Relaxed structures: amorphous SiO2/HfO2 with an oxide layer of 50% Ge and 50% V

Each slab has the added oxide between SiO2 below and HfO2 above. Learned potentials melted, quenched and relaxed it. DFT then relaxed only its middle, for up to 12 steps.

A slab (Ge4Hf24O114Si24V4), relaxed in r2SCAN:
170
Lattice="10.5 0 0 0 10.5 0 0 0 30" pbc="T T F"
O 6.674 5.241 5.453
O 9.338 4.465 5.593
O 5.724 2.921 5.697
O 8.583 6.984 5.682
O 5.652 0.36 5.826
O 3.814 4.537 5.908
O 0.122 8.522 5.925
O 7.84 9.416 5.921
O 0.932 2.723 5.969
Si 8.158 5.497 6.082
O 5.369 8.294 6.073
O 1.144 0.239 6.168
Si 5.435 4.437 6.152
O 3.397 1.702 6.26
O 3.029 6.829 6.289
Si 9.041 8.372 6.339
Si 5.002 1.686 6.443
Si 0.051 3.935 6.547
Si 6.322 9.556 6.487
Si 1.845 1.586 6.67
O 1.177 5.092 6.769
O 2.973 9.179 6.814
Si 1.333 9.261 6.771
Si 2.759 5.348 6.871
Si 4.019 7.942 6.905
O 5.596 4.886 7.714
O 8.157 5.403 7.71
O 9.838 3.473 7.942
O 5.412 1.902 7.988
O 8.956 8.503 7.961
O 6.14 9.698 8.105
O 1.737 1.59 8.29
O 4.577 7.365 8.341
O 0.969 8.95 8.328
O 3.217 5.222 8.453
Si 8.679 4.283 8.76
Si 4.744 5.787 8.767
O 9.903 0.354 9.023
Si 9.995 9.21 8.973
O 7.448 3.324 9.218
Si 6.224 2.232 9.352
Si 0.679 1.254 9.514
Si 6.853 9.751 9.61
O 6.632 0.841 10.03
O 9.207 5.117 10.015
O 8.325 9.359 9.996
O 5.187 5.713 10.273
O 0.121 2.519 10.44
O 10.46 8.322 10.357
O 5.358 3.066 10.473
O 5.937 8.743 10.568
O 1.484 0.508 10.739
O 3.912 10.222 10.99
Si 5.636 4.487 11.202
Si 8.663 5.162 11.523
Si 4.809 9.042 11.63
O 7.085 4.947 11.71
Si 2.677 0.356 11.79
Si 10.195 7.806 11.815
Si 10.162 2.572 11.993
O 9.19 6.563 12.121
O 3.8 7.842 12.125
O 9.244 3.849 12.248
O 9.261 1.217 12.343
O 3.205 1.751 12.438
O 4.663 4.444 12.486
O 1.132 7.403 12.476
O 9.588 8.984 12.853
Si 2.459 8.14 13.011
O 5.421 9.662 13.024
O 2.25 9.778 12.972
O 0.782 2.616 13.16
Ge 3.888 3.108 13.223
V 9.212 10.488 13.548
O 2.741 4.058 14.136
O 5.15 2.481 14.326
O 7.677 10.461 14.378
O 10.184 4.703 14.462
O 2.653 7.539 14.532
Ge 1.094 3.579 14.627
Ge 6.124 9.655 14.569
O 10.332 0.386 14.714
O 7.454 5.709 14.792
O 6.346 8.089 15.237
V 9.002 5.298 15.54
O 5.176 0.127 15.698
Si 6.404 6.571 15.776
V 5.21 1.887 15.943
O 4.908 5.972 15.906
Hf 2.943 6.247 15.941
O 0.938 2.41 15.966
O 9.937 6.802 16.008
O 1.71 4.678 16.167
O 8.797 4.085 16.61
O 9.541 9.363 16.605
O 6.678 2.347 16.668
O 3.929 2.616 16.717
Hf 0.256 0.636 16.772
V 0.012 8.074 17.034
O 1.408 9.41 17.104
O 7.241 6.489 17.155
O 1.735 6.941 17.422
Hf 2.087 3.275 17.618
O 1.844 1.253 17.957
O 9.38 1.448 18.049
Hf 7.731 2.835 18.331
O 4.359 0.562 18.525
O 9.667 7.688 18.511
O 3.898 7.83 18.508
O 3.244 4.929 18.556
Hf 2.611 9.997 18.783
O 0.74 3.616 18.969
O 8.414 4.65 19.005
Ge 2.477 6.664 19.121
Hf 7.679 6.702 19.079
O 5.907 3.22 19.203
O 6.752 8.425 19.441
O 7.3 1.174 19.58
O 0.616 10.271 19.674
O 1.924 8.308 19.793
O 6.03 6.01 19.962
O 0.945 6.148 20.001
Hf 9.438 0.85 20.063
Hf 5.269 1.235 20.064
Hf 4.643 4.513 20.077
Hf 10.078 4.607 20.173
Hf 5.024 7.979 20.155
Hf 0.009 8.194 20.319
O 4.032 9.809 20.626
O 3.875 2.701 20.665
O 9.169 2.768 20.689
O 3.614 6.322 20.668
O 9.027 6.483 20.698
O 8.941 9.567 20.757
O 4.991 1.003 22.323
O 10.243 1.011 22.328
O 4.985 4.506 22.318
O 10.236 4.52 22.324
O 4.993 8.001 22.326
O 10.244 8.025 22.335
O 2.462 1.01 22.52
O 7.712 1.01 22.523
O 2.456 4.509 22.511
O 7.708 4.516 22.518
O 2.462 8.012 22.523
O 7.714 8.014 22.53
Hf 3.572 2.76 22.8
Hf 8.822 2.765 22.804
Hf 3.576 6.258 22.801
Hf 8.826 6.264 22.814
Hf 3.577 9.76 22.806
Hf 8.83 9.764 22.818
Hf 0.989 1.013 23.912
Hf 6.238 1.008 23.911
Hf 0.988 4.513 23.908
Hf 6.234 4.508 23.906
Hf 0.994 8.014 23.918
Hf 6.239 8.007 23.914
O 2.132 2.764 24.33
O 4.937 2.759 24.277
O 7.379 2.761 24.329
O 10.188 2.772 24.278
O 2.138 6.259 24.329
O 4.941 6.252 24.28
O 7.384 6.257 24.339
O 10.195 6.268 24.288
O 2.137 9.765 24.335
O 4.942 9.756 24.284
O 7.384 9.761 24.341
O 10.194 9.772 24.299

A slab (Ge4Hf24O114Si24V4), relaxed in r2SCAN:
170
Lattice="10.5 0 0 0 10.5 0 0 0 30" pbc="T T F"
O 9.456 5.36 5.482
O 6.75 5.894 5.504
O 4.896 7.964 5.478
O 4.37 0.25 5.779
O 0.571 7.324 5.779
O 1.628 4.806 5.865
O 4.18 5.397 5.936
O 2.514 9.02 5.88
Si 5.356 6.507 6.097
O 6.089 2.103 6.245
O 3.513 2.834 6.224
Si 0.357 5.767 6.218
Si 4.083 9.208 6.203
O 0.042 10.028 6.233
Si 8.049 5.33 6.309
Si 1.043 8.726 6.439
Si 3.06 4.377 6.537
Si 4.574 1.642 6.597
O 7.927 3.803 6.818
O 8.487 1.21 7.014
Si 7.349 2.369 7.226
Si 9.803 0.37 7.437
O 8.207 6.273 7.63
O 5.62 6.753 7.68
O 0.142 5.611 7.839
O 4.476 9.098 7.784
O 1.114 8.47 8.031
O 0.369 1.413 8.141
O 4.504 1.344 8.201
O 2.906 4.525 8.161
Si 4.758 7.742 8.617
O 9.441 9.755 8.565
Si 9.351 6.058 8.744
O 6.78 2.412 8.762
O 3.315 7.041 8.784
Si 0.017 8.71 9.189
Si 5.498 1.67 9.432
Si 2.814 5.593 9.39
O 9.584 7.455 9.505
Si 0.38 2.001 9.633
O 0.801 3.516 10.034
O 9.305 5.056 10.017
O 1.372 5.986 10.014
O 5.439 7.854 10.078
O 9.382 1.76 10.21
O 6.074 0.451 10.331
O 1.531 1.203 10.426
O 4.625 2.557 10.425
O 0.814 9.216 10.484
Si 0.313 4.929 10.653
O 3.516 4.859 10.69
O 3.375 8.775 11.31
Si 3.895 3.491 11.502
Si 4.872 8.194 11.568
Si 1.833 9.058 11.729
Si 9.007 1.658 11.784
Si 6.538 0.155 11.87
O 8.169 0.266 12.019
Si 1.552 1.449 12.029
O 7.941 2.841 12.143
O 2.659 2.653 12.245
O 0.408 5.219 12.242
O 5.937 9.211 12.241
O 10.492 1.787 12.516
O 1.198 7.805 12.511
O 5.059 3.861 12.595
O 4.787 6.924 12.597
O 1.886 10.456 12.607
O 5.88 1.216 12.931
Ge 6.43 2.871 13.068
Si 1.057 6.362 13.214
O 8.614 4.935 13.519
O 2.557 5.851 13.618
Si 3.861 6.763 13.923
O 3.35 8.306 14.172
O 0.232 6.672 14.565
O 6.799 3.469 14.676
V 7.972 4.822 14.947
O 4.598 6.191 15.264
O 7.779 6.588 15.314
O 4.276 0.033 15.539
Ge 3.033 9.286 15.535
O 1.574 10.331 15.671
O 8.228 0.256 15.776
O 3.991 3.595 15.844
Ge 9.52 6.611 15.799
O 9.372 4.812 16.116
V 4.592 4.896 16.515
O 10.411 1.645 16.631
O 9.847 7.839 16.929
O 2.915 8.295 16.922
Ge 4.377 0.937 17.013
O 6.373 9.365 17.047
V 7.411 0.229 17.108
V 1.188 0.807 17.057
O 6.037 1.563 17.107
O 6.164 4.463 17.084
O 2.792 1.779 17.185
O 3.791 4.983 18.154
O 1.014 9.95 18.357
O 4.219 10.319 18.411
O 8.133 1.803 18.541
O 8.274 9.801 18.537
Hf 6.52 3.185 18.645
O 8.21 4.364 18.748
O 0.987 4.475 18.673
O 8.027 7.215 18.794
O 4.651 7.51 18.828
O 1.023 1.953 18.855
O 1.139 7.363 18.899
Hf 6.433 8.442 18.903
Hf 9.841 8.362 18.862
Hf 2.833 8.525 18.878
O 4.576 2.434 18.955
Hf 2.7 3.305 18.974
Hf 9.864 3.305 19.094
O 6.123 4.7 20.038
Hf 8.12 0.584 20.239
Hf 4.565 0.8 20.235
Hf 8.019 5.787 20.238
Hf 1.083 5.854 20.25
Hf 4.508 5.933 20.18
O 6.273 9.971 20.191
Hf 1.076 0.514 20.288
O 2.8 9.944 20.404
O 9.875 9.894 20.415
O 2.853 4.669 20.482
O 6.435 1.95 20.626
O 9.848 4.667 20.58
O 9.779 7.168 20.629
O 2.788 1.976 20.679
O 9.735 1.968 20.683
O 2.854 7.209 20.675
O 6.337 7.165 20.712
O 1.066 0.806 22.344
O 4.576 0.806 22.345
O 8.067 0.804 22.348
O 1.067 6.056 22.344
O 4.573 6.057 22.346
O 8.067 6.053 22.348
O 1.066 3.329 22.537
O 4.569 3.331 22.539
O 8.066 3.329 22.545
O 1.068 8.581 22.536
O 4.571 8.581 22.54
O 8.069 8.579 22.542
Hf 2.818 2.217 22.828
Hf 6.317 2.213 22.833
Hf 9.816 2.214 22.831
Hf 2.819 7.467 22.828
Hf 6.319 7.464 22.832
Hf 9.817 7.465 22.83
Hf 1.067 4.801 23.926
Hf 4.568 4.8 23.928
Hf 8.067 4.8 23.931
Hf 8.07 10.049 23.931
Hf 1.07 10.05 23.927
Hf 4.572 10.05 23.929
O 2.819 0.843 24.297
O 6.318 0.84 24.307
O 9.818 0.842 24.303
O 2.817 6.093 24.298
O 6.317 6.09 24.305
O 9.816 6.092 24.302
O 6.315 3.65 24.358
O 2.816 3.653 24.352
O 9.818 3.652 24.355
O 2.819 8.903 24.353
O 6.32 8.899 24.358
O 9.821 8.902 24.354

A slab (Ge4Hf24O114Si24V4), relaxed in r2SCAN:
170
Lattice="10.5 0 0 0 10.5 0 0 0 30" pbc="T T F"
O 3.771 7.743 5.463
O 9.585 5.311 5.567
O 9.933 0.17 5.741
O 9.465 2.635 5.69
O 1.26 6.575 5.74
O 5.697 9.625 5.744
O 1.648 9.165 5.841
O 7.476 1.032 6.104
O 9.752 8.157 6.12
O 6.062 6.858 6.234
Si 2.315 7.725 6.159
Si 10.224 6.617 6.305
Si 5.131 8.196 6.25
O 4.958 1.707 6.44
Si 9.016 1.282 6.457
Si 9.757 3.975 6.495
Si 0.182 9.459 6.457
Si 6.038 0.501 6.567
O 5.662 4.224 6.809
O 0.708 3.971 7.212
Si 4.71 3.021 7.378
O 3.136 3.356 7.406
Si 5.891 5.716 7.408
O 8.655 4.036 7.683
O 2.402 7.455 7.77
O 4.741 8.423 7.821
O 9.818 6.382 7.876
O 0.458 9.829 8.033
O 6.136 0.165 8.126
O 9.345 1.273 8.078
Si 1.774 3.389 8.277
O 4.539 5.926 8.3
O 7.151 5.95 8.397
Si 8.667 5.42 8.517
Si 3.788 7.325 8.576
O 1.317 1.88 8.708
Si 0.189 0.711 8.867
O 5.104 2.772 8.923
O 1.837 4.26 9.622
Si 5.886 0.061 9.699
O 4.272 10.361 9.947
O 9.154 5.458 10.055
O 3.704 7.794 10.098
O 10.467 0.168 10.373
O 6.42 1.402 10.46
Si 5.397 2.638 10.495
O 6.633 9.431 10.622
O 10.262 7.979 10.675
O 5.978 4.076 10.919
Si 3.639 9.199 10.906
Si 2.084 4.813 11.126
O 3.596 5.447 11.058
Si 9.91 6.439 11.113
Si 0.454 9.353 11.22
O 2.076 9.377 11.232
O 0.854 5.802 11.484
O 4.202 2.309 11.566
Si 5.037 5.119 11.744
O 6.016 6.39 11.836
O 4.611 9.174 12.231
Si 6.229 9.475 12.223
O 2.158 3.716 12.313
O 8.795 6.477 12.311
Si 7.282 6.777 12.763
O 10.461 9.494 12.777
O 1.396 1.179 12.907
Si 3.568 3.101 12.866
O 6.578 0.365 12.982
O 7.105 8.364 13.008
O 4.607 4.366 13.129
O 9.336 1.432 13.573
V 0.311 0.434 13.752
Ge 7.711 1.082 14.101
O 3.414 2.268 14.222
O 6.959 6.001 14.175
O 0.486 6.343 14.609
O 6.968 2.485 14.749
O 1.038 0.054 15.344
O 8.075 10.278 15.279
Ge 7.066 6.868 15.664
O 8.688 7.484 15.709
Ge 3.159 2.589 15.937
V 10.342 6.954 15.909
O 9.251 3.655 15.969
O 6.093 8.263 16.03
O 1.518 3.331 16.078
Hf 6.517 3.536 16.348
O 4.553 3.583 16.349
O 0.669 8.345 16.462
V 6.937 9.8 16.496
O 6.006 0.643 16.676
O 3.064 1.164 16.881
V 0.044 3.847 16.911
O 6.796 5.613 16.869
Si 0.914 9.927 16.862
O 10.339 5.695 17.21
O 10.174 0.258 17.492
O 7.122 2.775 17.971
O 7.62 9.704 18.032
O 1.905 9.661 18.161
O 9.99 3.312 18.445
O 1.922 4.481 18.621
O 4.768 2.069 18.849
O 4.827 7.34 18.805
O 8.449 7.385 18.803
O 4.92 10.066 18.764
Hf 3.215 0.725 18.862
Hf 6.515 0.945 18.873
Hf 6.612 6.277 18.942
O 1.342 1.616 19.073
O 1.387 7.004 19.063
Ge 10.236 0.856 19.179
O 5.161 4.889 19.223
Hf 3.215 5.912 19.305
Hf 10.004 6.038 19.319
O 8.525 1.242 19.376
O 8.029 4.993 19.57
O 10.229 9.802 20.091
Hf 8.568 3.175 20.217
Hf 1.434 3.368 20.262
Hf 1.478 8.617 20.252
Hf 4.89 8.766 20.288
Hf 8.348 8.779 20.307
Hf 4.761 3.315 20.385
O 3.07 9.825 20.464
O 6.713 9.943 20.494
O 10.307 4.598 20.634
O 6.644 2.373 20.701
O 6.671 7.364 20.726
O 10.249 2.05 20.825
O 3.15 2.059 20.756
O 3.131 4.613 20.795
O 3.202 7.342 20.811
O 10.078 7.418 20.818
O 1.42 3.263 22.436
O 4.926 3.262 22.43
O 8.424 3.263 22.433
O 1.425 8.514 22.446
O 4.927 8.515 22.446
O 8.428 8.517 22.448
O 1.424 0.736 22.634
O 4.925 0.735 22.633
O 8.425 0.736 22.641
O 1.426 5.988 22.634
O 4.926 5.988 22.629
O 8.425 5.991 22.635
Hf 3.175 1.852 22.916
Hf 6.674 1.851 22.918
Hf 10.174 1.854 22.922
Hf 3.176 7.105 22.927
Hf 6.675 7.106 22.926
Hf 10.176 7.106 22.928
Hf 1.424 4.517 24.02
Hf 4.925 4.515 24.015
Hf 8.423 4.515 24.018
Hf 1.424 9.77 24.029
Hf 4.924 9.769 24.03
Hf 8.425 9.768 24.033
O 3.176 3.224 24.386
O 6.673 3.221 24.387
O 10.171 3.223 24.393
O 3.176 5.664 24.448
O 6.672 5.662 24.448
O 10.174 5.664 24.448
O 3.175 8.476 24.4
O 6.676 8.473 24.402
O 10.178 8.475 24.404
O 3.174 0.419 24.451
O 6.671 0.417 24.454
O 10.176 0.418 24.455

A slab (Ge4Hf24O114Si24V4), relaxed in r2SCAN:
170
Lattice="10.5 0 0 0 10.5 0 0 0 30" pbc="T T F"
O 0.125 0.099 5.486
O 0.422 7.996 5.543
O 2.744 9.601 5.693
O 8.546 9.056 5.79
O 8.246 1.367 5.91
Si 1.164 9.407 5.952
O 7.656 3.997 6.095
O 8.871 6.288 6.053
Si 9.131 0.048 6.192
Si 9.46 7.758 6.273
O 4.395 0.877 6.643
O 6.388 6.367 6.63
O 4.925 8.612 6.707
Si 7.702 5.45 6.829
Si 7.792 2.586 6.9
Si 3.871 9.848 6.878
O 3.899 6.18 7.35
Si 5.206 7.167 7.391
O 3.931 3.467 7.454
O 6.352 2.299 7.553
O 1.158 9.436 7.563
Si 4.771 2.083 7.686
O 9.299 10.493 7.822
O 9.624 7.905 7.909
O 8.867 2.793 8.111
Si 3.706 4.853 8.286
O 7.91 5.144 8.434
Si 10.282 9.322 8.37
O 3.472 9.816 8.465
O 2.251 5.004 8.985
O 5.641 7.363 8.956
O 4.45 1.598 9.199
Si 8.786 3.986 9.222
O 10.324 4.377 9.416
O 4.907 4.945 9.437
Si 3.699 0.25 9.751
O 10.303 9.592 9.953
Si 1.205 4.68 10.14
Si 5.416 6.312 10.208
O 8.206 3.551 10.623
O 2.45 0.784 10.652
O 4.454 9.733 10.756
O 6.85 6.441 11.021
O 1.806 3.475 11.058
O 0.958 5.97 11.061
O 8.678 1.011 11.16
O 8.162 8.847 11.217
Si 9.317 10.008 11.183
O 4.2 6.567 11.309
Si 8.278 2.458 11.809
V 2.533 2.085 11.875
Si 7.3 7.694 11.971
Si 5.135 9.678 12.197
O 6.166 0.381 12.259
O 6.812 2.727 12.437
O 5.859 8.29 12.447
O 4.21 2.183 12.503
O 10.276 9.992 12.474
Si 0.926 6.05 12.672
Si 5.702 1.745 13.008
O 9.294 2.853 13.009
Ge 3.96 6.053 12.989
O 0.725 7.605 12.962
O 1.598 1.68 13.061
O 2.342 5.442 13.207
O 5.247 4.968 13.35
O 10.209 5.228 13.289
O 8.027 7.347 13.371
O 4.132 9.973 13.469
Si 0.267 8.99 13.612
Si 9.277 4.133 14.017
O 7.755 4.699 14.184
O 3.709 7.473 14.152
O 1.716 9.469 14.293
O 5.898 1.481 14.591
V 3.305 9.039 14.669
O 9.714 8.95 14.79
V 6.188 4.93 14.985
Ge 7.473 7.858 14.977
O 6.818 9.499 14.952
O 6.153 6.629 15.285
Si 6.855 0.544 15.546
O 9.877 3.839 15.495
O 8.362 1.237 15.591
O 4.275 4.817 15.608
O 0.436 6.484 16.016
O 6.493 3.917 16.31
O 8.251 7.377 16.424
O 3.552 9.438 16.35
Ge 0.419 4.822 16.506
O 1.92 3.836 16.672
Hf 10.072 8.232 16.676
O 1.072 9.58 16.943
O 6.277 0.586 17.043
Ge 9.287 1.05 17.092
V 3.639 4.849 17.137
O 2.748 6.266 17.236
O 0.33 1.749 17.374
O 8.88 9.866 17.508
Si 2.468 9.675 17.676
O 4.127 3.05 18.004
O 5.103 5.351 18.148
O 0.045 4.925 18.244
O 2.778 0.64 18.435
Hf 1.836 2.67 18.439
Hf 6.252 3.097 18.357
O 8.314 1.594 18.535
O 10.394 7.715 18.577
O 7.849 4.593 18.657
O 2.656 8.39 18.701
Hf 7.004 10.189 18.771
O 7.588 8.142 18.984
O 2.445 4.604 19.066
Hf 6.821 6.29 19.104
Hf 1.443 6.44 19.065
O 5.192 9.499 19.366
O 5.926 1.382 19.5
O 0.339 2.766 19.891
Hf 4.091 0.994 20.149
O 5.834 3.867 20.111
Hf 9.391 4.557 20.098
Hf 4.122 4.723 20.233
Hf 9.365 8.288 20.208
O 10.477 9.953 20.222
Hf 9.547 1.236 20.308
O 5.303 6.604 20.348
Hf 4.012 8.213 20.273
O 0.115 6.23 20.532
O 3.111 2.713 20.558
O 8.008 10.083 20.622
O 8.101 6.262 20.671
O 2.805 6.52 20.651
O 8.386 2.916 20.808
O 3.045 9.922 20.827
O 4.077 1.159 22.351
O 9.33 1.16 22.362
O 4.078 4.666 22.356
O 9.329 4.663 22.363
O 4.077 8.159 22.353
O 9.33 8.157 22.363
O 1.551 1.159 22.549
O 1.548 4.663 22.543
O 1.547 8.156 22.549
O 6.802 1.16 22.552
O 6.803 4.661 22.553
O 6.801 8.161 22.555
Hf 2.667 2.912 22.831
Hf 7.92 2.91 22.843
Hf 2.668 6.41 22.835
Hf 7.92 6.412 22.846
Hf 2.665 9.908 22.832
Hf 7.918 9.911 22.845
Hf 0.085 1.159 23.944
Hf 5.328 1.159 23.937
Hf 0.086 4.659 23.944
Hf 5.332 4.66 23.94
Hf 0.083 8.157 23.947
Hf 5.327 8.16 23.941
O 4.035 2.911 24.305
O 9.289 2.91 24.317
O 4.033 6.419 24.314
O 9.287 6.416 24.323
O 4.034 9.911 24.306
O 9.29 9.912 24.316
O 1.232 2.912 24.36
O 6.476 2.91 24.364
O 1.232 6.405 24.367
O 6.475 6.409 24.368
O 1.233 9.907 24.366
O 6.476 9.911 24.369

A slab (Ge4Hf24O114Si24V4), relaxed in r2SCAN:
170
Lattice="10.5 0 0 0 10.5 0 0 0 30" pbc="T T F"
O 7.008 1.477 5.493
O 7.602 4.289 5.526
O 7.91 9.407 5.579
O 3.692 1.853 5.694
O 3.615 4.779 5.794
O 8.846 6.849 5.752
O 2.352 7.379 5.869
O 5.194 10.15 5.897
O 0.074 8.82 6.102
Si 6.789 10.482 6.138
O 2.514 9.981 6.195
Si 7.038 2.917 6.263
Si 9.007 8.393 6.304
Si 3.836 0.393 6.447
Si 3.943 3.288 6.448
Si 7.943 5.652 6.399
Si 2.973 6.073 6.616
Si 1.629 8.667 6.59
O 6.534 6.389 6.711
O 5.534 3.272 6.804
O 8.116 2.613 7.429
O 1.665 5.462 7.368
O 4.109 6.675 7.622
O 2.869 3.189 7.678
O 8.678 5.124 7.763
O 6.96 10.434 7.758
O 8.649 8.45 7.903
O 0.127 3.354 7.981
Si 5.672 6.67 8.042
O 3.984 0.674 8.053
Si 1.584 4.051 8.146
O 1.655 8.47 8.216
Si 9.042 3.619 8.277
O 6.181 8.06 8.738
Si 7.398 9.168 8.679
O 5.913 5.393 9.01
Si 3.841 0.308 9.619
O 1.62 4.534 9.714
O 8.655 3.368 9.831
Si 1.62 8.995 9.752
O 2.256 0.002 9.856
O 9.746 1.013 10.148
O 7.98 9.56 10.143
O 0.091 9.003 10.246
O 4.599 9.477 10.191
O 4.486 1.572 10.389
Si 5.691 5.484 10.609
O 2.521 8.045 10.725
Si 9.445 10.017 10.727
Si 9.371 2.391 10.915
O 9.918 5.69 10.921
Si 0.715 4.695 11.042
O 4.823 6.812 10.977
O 5.021 4.105 11.108
O 7.187 5.631 11.162
Si 4.083 8.253 11.165
O 0.16 3.212 11.422
Si 4.391 2.671 11.542
Si 8.597 5.892 11.844
O 2.821 2.816 11.909
O 8.467 2.002 12.211
O 1.613 5.225 12.299
O 9.526 10.153 12.348
O 8.531 7.271 12.632
O 4.319 8.753 12.685
O 5.09 2.206 12.945
O 8.644 4.646 12.986
Ge 2.39 3.942 13.169
Si 8.771 0.782 13.273
O 7.379 0.066 13.667
O 3.927 4.361 13.933
O 0.399 7.349 14.145
O 1.285 3.127 14.238
Si 4.897 3.078 14.301
Si 4.114 9.032 14.276
V 7.993 4.343 14.54
Hf 8.978 7.576 14.536
O 2.582 9.481 14.513
O 9.506 1.337 14.604
O 6.45 3.48 14.682
O 5.053 10.23 14.907
O 7.528 5.863 14.97
O 4.509 7.725 15.129
Ge 6.759 10.02 15.196
O 9.672 9.31 15.257
O 4.051 2.348 15.507
O 9.379 3.975 15.519
O 7.106 8.306 15.471
Hf 1.175 8.549 15.453
Ge 0.563 3.425 15.77
O 9.813 6.582 16.237
O 7.574 0.256 16.531
Hf 9.561 0.521 16.493
O 1.54 4.612 16.623
O 4.351 5.532 16.619
Hf 5.711 7.069 16.562
O 2.179 7.239 16.672
O 0.65 2.063 16.872
O 6 2.366 17.114
O 0.717 9.735 17.119
V 2.751 5.746 17.188
V 4.329 2.183 17.264
O 7.485 6.454 17.584
O 8.851 2.35 17.65
V 9.151 6.297 17.737
O 3.954 0.8 18.191
O 3.783 3.458 18.207
O 5.006 7.79 18.219
Ge 7.259 2.399 18.34
O 9.532 4.813 18.519
O 9.601 0.314 18.743
O 9.719 7.688 18.721
O 2.805 5.913 18.897
Hf 0.234 2.288 19.013
Hf 0.592 9.358 19.085
O 6.956 3.834 19.223
O 6.838 1.156 19.467
O 1.471 0.748 19.65
O 2.413 8.78 19.581
O 1.523 3.531 19.811
Hf 4.019 7.635 19.923
Hf 3.435 0.488 20.192
Hf 3.346 4.121 20.201
O 7.319 9.149 20.314
Hf 8.316 0.291 20.367
Hf 8.434 4.5 20.373
O 7.256 6.073 20.44
Hf 8.464 7.574 20.44
O 9.451 2.421 20.583
O 4.179 2.314 20.709
O 4.381 5.822 20.802
O 9.923 9.309 20.819
O 4.571 9.43 20.771
O 9.802 5.935 20.888
O 3.308 0.626 22.443
O 8.557 0.609 22.443
O 3.308 4.12 22.436
O 8.557 4.109 22.437
O 3.307 7.628 22.44
O 8.557 7.612 22.441
O 0.587 0.619 22.639
O 5.837 0.617 22.636
O 0.587 4.117 22.638
O 5.836 4.117 22.632
O 0.585 7.622 22.64
O 5.836 7.62 22.634
Hf 4.721 2.367 22.922
Hf 9.973 2.366 22.924
Hf 4.725 5.869 22.918
Hf 9.975 5.866 22.923
Hf 4.72 9.369 22.925
Hf 9.97 9.369 22.927
Hf 2.057 0.622 24.03
Hf 7.306 0.612 24.027
Hf 2.062 4.119 24.025
Hf 7.309 4.112 24.022
Hf 2.059 7.622 24.027
Hf 7.308 7.612 24.025
O 3.355 2.375 24.398
O 6.16 2.365 24.449
O 8.602 2.36 24.395
O 0.917 5.871 24.449
O 3.358 5.872 24.391
O 6.164 5.865 24.446
O 8.606 5.856 24.396
O 3.353 9.373 24.4
O 8.601 9.357 24.401
O 0.912 2.371 24.455
O 0.91 9.374 24.456
O 6.159 9.365 24.453
